Relaxed structures: Ni(111) on Ga2O3(010) (β-gallia structure)

The metal film is strained to fit the substrate, and the learned potential PET-MAD placed it. DFT then relaxed the substrate's upper half and the film's two nearest planes, with the rest of the film rigid.

The substrate's slab alone (48 Ga and 72 O atoms), relaxed in r2SCAN+rVV10:
120
Lattice="-2.7359 11.2608 0 -12.2022 0 0 0 0 26.7068" pbc="T T F"
O -3.879 0.575 5.5
O -0.398 1.412 5.524
O -13.172 4.216 5.524
O -9.691 5.052 5.501
O -5.247 6.205 5.5
O -1.765 7.042 5.524
O -14.54 9.847 5.524
O -11.059 10.683 5.501
O -8.747 2.581 5.566
O -4.823 3.044 5.566
O -10.115 8.211 5.566
O -6.191 8.674 5.566
Ga -2.08 0.945 5.85
Ga -7.867 1.117 5.842
Ga -5.7 4.509 5.843
Ga -11.49 4.684 5.85
Ga -3.448 6.575 5.85
Ga -9.235 6.748 5.842
Ga -7.068 10.139 5.843
Ga -12.858 10.314 5.85
Ga -11.604 1.645 7.02
Ga -1.965 3.984 7.02
Ga -12.972 7.275 7.02
Ga -3.333 9.615 7.02
O -6.508 1.296 7.074
Ga -4.653 1.963 7.068
Ga -8.916 3.665 7.067
O -7.061 4.332 7.073
O -7.876 6.926 7.074
Ga -6.021 7.594 7.068
Ga -10.284 9.295 7.067
O -8.429 9.963 7.073
O -10.246 0.399 7.186
O -2.647 2.23 7.177
O -10.922 3.399 7.177
O -3.324 5.229 7.186
O -11.614 6.03 7.186
O -4.015 7.861 7.177
O -12.29 9.029 7.177
O -4.692 10.86 7.186
O -4.141 0.622 8.649
Ga -2.152 0.874 8.649
Ga -7.489 1.15 8.649
O -12.513 1.46 8.649
O -8.727 2.498 8.649
O -4.843 3.133 8.649
O -1.057 4.171 8.649
Ga -6.082 4.481 8.649
Ga -11.418 4.756 8.649
O -9.429 5.008 8.649
O -5.509 6.252 8.649
Ga -3.52 6.505 8.649
Ga -8.857 6.78 8.649
O -13.881 7.09 8.649
O -10.095 8.128 8.649
O -6.211 8.763 8.649
O -2.425 9.801 8.649
Ga -7.45 10.111 8.649
Ga -12.786 10.386 8.649
O -10.797 10.639 8.649
Ga -11.514 1.659 10.142
Ga -4.63 1.939 10.11
Ga -8.941 3.692 10.109
Ga -2.055 3.969 10.142
Ga -12.882 7.289 10.142
Ga -5.998 7.569 10.11
Ga -10.309 9.322 10.109
Ga -3.423 9.6 10.142
O -10.326 0.269 10.191
O -6.466 1.36 10.161
O -2.642 2.198 10.19
O -10.929 3.432 10.19
O -7.104 4.27 10.161
O -3.245 5.36 10.191
O -11.694 5.899 10.191
O -7.834 6.99 10.161
O -4.01 7.828 10.19
O -12.297 9.062 10.19
O -8.472 9.9 10.161
O -4.613 10.991 10.191
O -4.137 0.576 11.61
O -8.741 2.419 11.593
O -4.829 3.21 11.594
O -9.433 5.053 11.609
O -5.505 6.206 11.61
O -10.109 8.049 11.593
O -6.197 8.841 11.594
O -10.801 10.683 11.609
O -12.474 1.526 11.739
O -1.097 4.102 11.741
O -13.842 7.157 11.739
O -2.465 9.733 11.741
Ga -2.127 0.873 11.776
Ga -7.39 1.171 11.786
Ga -6.181 4.458 11.786
Ga -11.444 4.754 11.776
Ga -3.495 6.504 11.776
Ga -8.758 6.801 11.786
Ga -7.549 10.088 11.786
Ga -12.812 10.384 11.776
Ga -4.712 1.861 12.923
Ga -8.859 3.767 12.923
Ga -6.08 7.491 12.923
Ga -10.227 9.397 12.923
Ga -11.105 1.698 12.951
Ga -2.467 3.93 12.951
Ga -12.473 7.329 12.951
Ga -3.835 9.56 12.951
O -10.227 0.24 13.257
O -6.391 1.404 13.276
O -2.911 2.227 13.282
O -10.661 3.402 13.281
O -7.181 4.226 13.276
O -3.342 5.389 13.257
O -11.596 5.87 13.257
O -7.758 7.034 13.276
O -4.279 7.857 13.282
O -12.028 9.032 13.281
O -8.549 9.857 13.276
O -4.71 11.019 13.257

The strained film alone (108 Ni atoms), relaxed in r2SCAN+rVV10:
108
Lattice="-2.7359 11.2608 0 -12.2022 0 0 0 0 26.7068" pbc="T T F"
Ni -9.109 0.354 15.6
Ni -5.042 0.354 15.6
Ni -0.974 0.354 15.6
Ni -11.221 1.605 15.6
Ni -7.153 1.605 15.6
Ni -3.086 1.605 15.6
Ni -9.265 2.856 15.6
Ni -5.198 2.856 15.6
Ni -1.13 2.856 15.6
Ni -11.377 4.107 15.6
Ni -7.31 4.107 15.6
Ni -3.242 4.107 15.6
Ni -13.489 5.358 15.6
Ni -9.421 5.358 15.6
Ni -5.354 5.358 15.6
Ni -11.533 6.61 15.6
Ni -7.465 6.61 15.6
Ni -3.398 6.61 15.6
Ni -13.645 7.861 15.6
Ni -9.577 7.861 15.6
Ni -5.51 7.861 15.6
Ni -11.689 9.112 15.6
Ni -7.622 9.112 15.6
Ni -3.554 9.112 15.6
Ni -13.801 10.363 15.6
Ni -9.733 10.363 15.6
Ni -5.666 10.363 15.6
Ni -10.502 0.392 17.592
Ni -6.434 0.392 17.592
Ni -2.367 0.392 17.592
Ni -8.546 1.643 17.592
Ni -4.479 1.643 17.592
Ni -0.411 1.643 17.592
Ni -10.658 2.895 17.592
Ni -6.591 2.895 17.592
Ni -2.523 2.895 17.592
Ni -12.77 4.146 17.592
Ni -8.702 4.146 17.592
Ni -4.635 4.146 17.592
Ni -10.814 5.397 17.592
Ni -6.747 5.397 17.592
Ni -2.679 5.397 17.592
Ni -12.926 6.648 17.592
Ni -8.858 6.648 17.592
Ni -4.791 6.648 17.592
Ni -10.97 7.899 17.592
Ni -6.903 7.899 17.592
Ni -2.835 7.899 17.592
Ni -13.082 9.151 17.592
Ni -9.014 9.151 17.592
Ni -4.947 9.151 17.592
Ni -11.126 10.402 17.592
Ni -7.059 10.402 17.592
Ni -2.991 10.402 17.592
Ni -11.888 0.429 19.595
Ni -7.821 0.429 19.595
Ni -3.753 0.429 19.595
Ni -9.932 1.68 19.595
Ni -5.865 1.68 19.595
Ni -1.797 1.68 19.595
Ni -12.044 2.931 19.595
Ni -7.977 2.931 19.595
Ni -3.909 2.931 19.595
Ni -10.088 4.182 19.595
Ni -6.021 4.182 19.595
Ni -1.953 4.182 19.595
Ni -12.2 5.434 19.595
Ni -8.133 5.434 19.595
Ni -4.065 5.434 19.595
Ni -10.244 6.685 19.595
Ni -6.177 6.685 19.595
Ni -2.11 6.685 19.595
Ni -12.356 7.936 19.595
Ni -8.289 7.936 19.595
Ni -4.221 7.936 19.595
Ni -10.4 9.187 19.595
Ni -6.333 9.187 19.595
Ni -2.266 9.187 19.595
Ni -12.512 10.438 19.595
Ni -8.445 10.438 19.595
Ni -4.377 10.438 19.595
Ni -9.176 0.429 21.596
Ni -5.109 0.429 21.596
Ni -1.041 0.429 21.596
Ni -11.288 1.68 21.596
Ni -7.221 1.68 21.596
Ni -3.153 1.68 21.596
Ni -9.332 2.931 21.596
Ni -5.265 2.931 21.596
Ni -1.198 2.931 21.596
Ni -11.444 4.182 21.596
Ni -7.377 4.182 21.596
Ni -3.309 4.182 21.596
Ni -9.488 5.434 21.596
Ni -5.421 5.434 21.596
Ni -1.354 5.434 21.596
Ni -11.6 6.685 21.596
Ni -7.533 6.685 21.596
Ni -3.465 6.685 21.596
Ni -13.712 7.936 21.596
Ni -9.644 7.936 21.596
Ni -5.577 7.936 21.596
Ni -11.756 9.187 21.596
Ni -7.689 9.187 21.596
Ni -3.621 9.187 21.596
Ni -13.868 10.438 21.596
Ni -9.8 10.438 21.596
Ni -5.733 10.438 21.596
